Relaxed crystal structures

Nb3MoC4 (Cmmm), relaxed in r2SCAN:
{"group": "Cmmm", "cell": {"a": 6.284, "b": 8.902, "c": 3.151}, "sites": [["Nb", "2a", 0, 0, 0], ["Nb", "4f", 0.25, 0.25, 0.5], ["Mo", "2b", 0.5, 0, 0], ["C", "4h", 0.2519, 0, 0.5], ["C", "4i", 0, 0.2502, 0]]}

Ta3VC4 (Cmmm), relaxed in r2SCAN:
{"group": "Cmmm", "cell": {"a": 6.226, "b": 8.808, "c": 3.128}, "sites": [["Ta", "2a", 0, 0, 0], ["Ta", "4f", 0.25, 0.25, 0.5], ["V", "2b", 0.5, 0, 0], ["C", "4h", 0.2524, 0, 0.5], ["C", "4i", 0, 0.2521, 0]]}

Hf3MoC4 (Cmmm), relaxed in r2SCAN:
{"group": "Cmmm", "cell": {"a": 6.463, "b": 9.106, "c": 3.219}, "sites": [["Hf", "2a", 0, 0, 0], ["Hf", "4f", 0.25, 0.25, 0.5], ["Mo", "2b", 0.5, 0, 0], ["C", "4h", 0.2582, 0, 0.5], ["C", "4i", 0, 0.2535, 0]]}

Th3PaC4 (Cmmm), relaxed in r2SCAN:
{"group": "Cmmm", "cell": {"a": 7.49, "b": 10.585, "c": 3.74}, "sites": [["Th", "2a", 0, 0, 0], ["Th", "4f", 0.25, 0.25, 0.5], ["Pa", "2b", 0.5, 0, 0], ["C", "4h", 0.2668, 0, 0.5], ["C", "4i", 0, 0.26, 0]]}

Th3PaC4 (R-3m), relaxed in r2SCAN:
{"group": "R-3m", "cell": {"a": 3.748, "c": 36.762}, "sites": [["Pa", "3a", 0, 0, 0], ["Th", "3b", 0, 0, 0.5], ["Th", "6c", 0, 0, 0.2501], ["C", "6c", 0, 0, 0.3683], ["C", "6c", 0, 0, 0.1226]]}

ThPa3C4 (Cmmm), relaxed in PBEsol:
{"group": "Cmmm", "cell": {"a": 7.207, "b": 10.181, "c": 3.599}, "sites": [["Pa", "2a", 0, 0, 0], ["Pa", "4f", 0.25, 0.25, 0.5], ["Th", "2b", 0.5, 0, 0], ["C", "4h", 0.2314, 0, 0.5], ["C", "4i", 0, 0.2411, 0]]}

Th3PaC4 (I4/mmm), relaxed in PBEsol:
{"group": "I4/mmm", "cell": {"a": 5.228, "c": 10.488}, "sites": [["Pa", "2a", 0, 0, 0], ["Th", "2b", 0, 0, 0.5], ["Th", "4d", 0, 0.5, 0.25], ["C", "4c", 0, 0.5, 0], ["C", "4e", 0, 0, 0.2302]]}

Th3PaC4 (Fmm2), relaxed in r2SCAN:
{"group": "Fmm2", "cell": {"a": 10.596, "b": 7.509, "c": 7.499}, "sites": [["Pa", "4a", 0, 0, 0], ["Th", "4a", 0, 0, 0.5069], ["Th", "8b", 0.25, 0.25, 0.257], ["C", "8c", 0, 0.2631, 0.2678], ["C", "8d", 0.2304, 0, 0.0067]]}

YTh3C4 (Cmmm), relaxed in PBEsol:
{"group": "Cmmm", "cell": {"a": 7.391, "b": 10.394, "c": 3.708}, "sites": [["Th", "2a", 0, 0, 0], ["Th", "4f", 0.25, 0.25, 0.5], ["Y", "2b", 0.5, 0, 0], ["C", "4h", 0.2482, 0, 0.5], ["C", "4i", 0, 0.2492, 0]]}

Sc3CoC4 (Immm), relaxed in PBEsol:
{"group": "Immm", "cell": {"a": 3.403, "b": 4.287, "c": 11.825}, "sites": [["Sc", "2b", 0, 0.5, 0.5], ["Sc", "4i", 0, 0, 0.3116], ["Co", "2d", 0.5, 0, 0.5], ["C", "8l", 0, 0.1691, 0.1226]]}

Ti3MoC4 (Cmmm), relaxed in r2SCAN:
{"group": "Cmmm", "cell": {"a": 6.138, "b": 8.637, "c": 3.056}, "sites": [["Ti", "2a", 0, 0, 0], ["Ti", "4f", 0.25, 0.25, 0.5], ["Mo", "2b", 0.5, 0, 0], ["C", "4h", 0.2496, 0, 0.5], ["C", "4i", 0, 0.2501, 0]]}

TaNb3C4 (Cmmm), relaxed in PBEsol:
{"group": "Cmmm", "cell": {"a": 6.289, "b": 8.893, "c": 3.146}, "sites": [["Nb", "2a", 0, 0, 0], ["Nb", "4f", 0.25, 0.25, 0.5], ["Ta", "2b", 0.5, 0, 0], ["C", "4h", 0.2524, 0, 0.5], ["C", "4i", 0, 0.2512, 0]]}
